Relaxed point defects in MgTiHf2N4 (P4/mmm)

Each is one defect in a periodic cell, named by the atoms that it adds and removes. Nearby atoms may have rearranged, and its site needn't be the most stable one. Unless it was free, the lattice is the bulk crystal's, which may come from another functional.

One interstitial H atom (HHf8Mg4N16Ti4, net moment 0.1 μB), relaxed in r2SCAN with the lattice free:
33
Lattice="4.4245 4.4374 4.4225 4.4501 -4.4714 -4.414 4.4161 4.4302 -4.4067" pbc="T T T"
N 8.87 -0.025 -6.607
N 6.655 2.203 -6.602
Mg 4.459 -4.458 -4.403
N 4.492 -2.215 -4.405
N 6.714 0.048 -4.408
Mg 8.874 -0.024 -4.395
N 4.431 2.229 -4.403
N 8.865 2.204 -4.397
Ti 11.065 2.191 -4.387
Ti 6.655 2.311 -4.396
N 6.662 4.405 -4.4
Mg 8.879 4.397 -4.394
H 6.005 -0.66 -4.169
Hf 4.464 -2.222 -2.216
N 6.677 -2.234 -2.218
N 4.461 -0.006 -2.225
N 8.88 -0.021 -2.184
N 2.223 2.227 -2.178
Hf 4.439 2.213 -2.206
N 6.661 2.211 -2.192
Hf 8.883 2.211 -2.171
Hf 6.635 4.428 -2.162
N 8.873 4.429 -2.167
Hf 11.09 4.43 -2.248
Hf 8.855 6.651 -2.178
Hf 6.683 0.007 -2.1
N 6.665 -0.012 0.018
Ti 2.321 1.994 -0.012
N 4.437 2.188 0.012
Ti 6.612 2.221 0.018
N 6.612 4.437 0.016
Mg 8.719 4.502 0
Hf 6.645 4.427 2.193
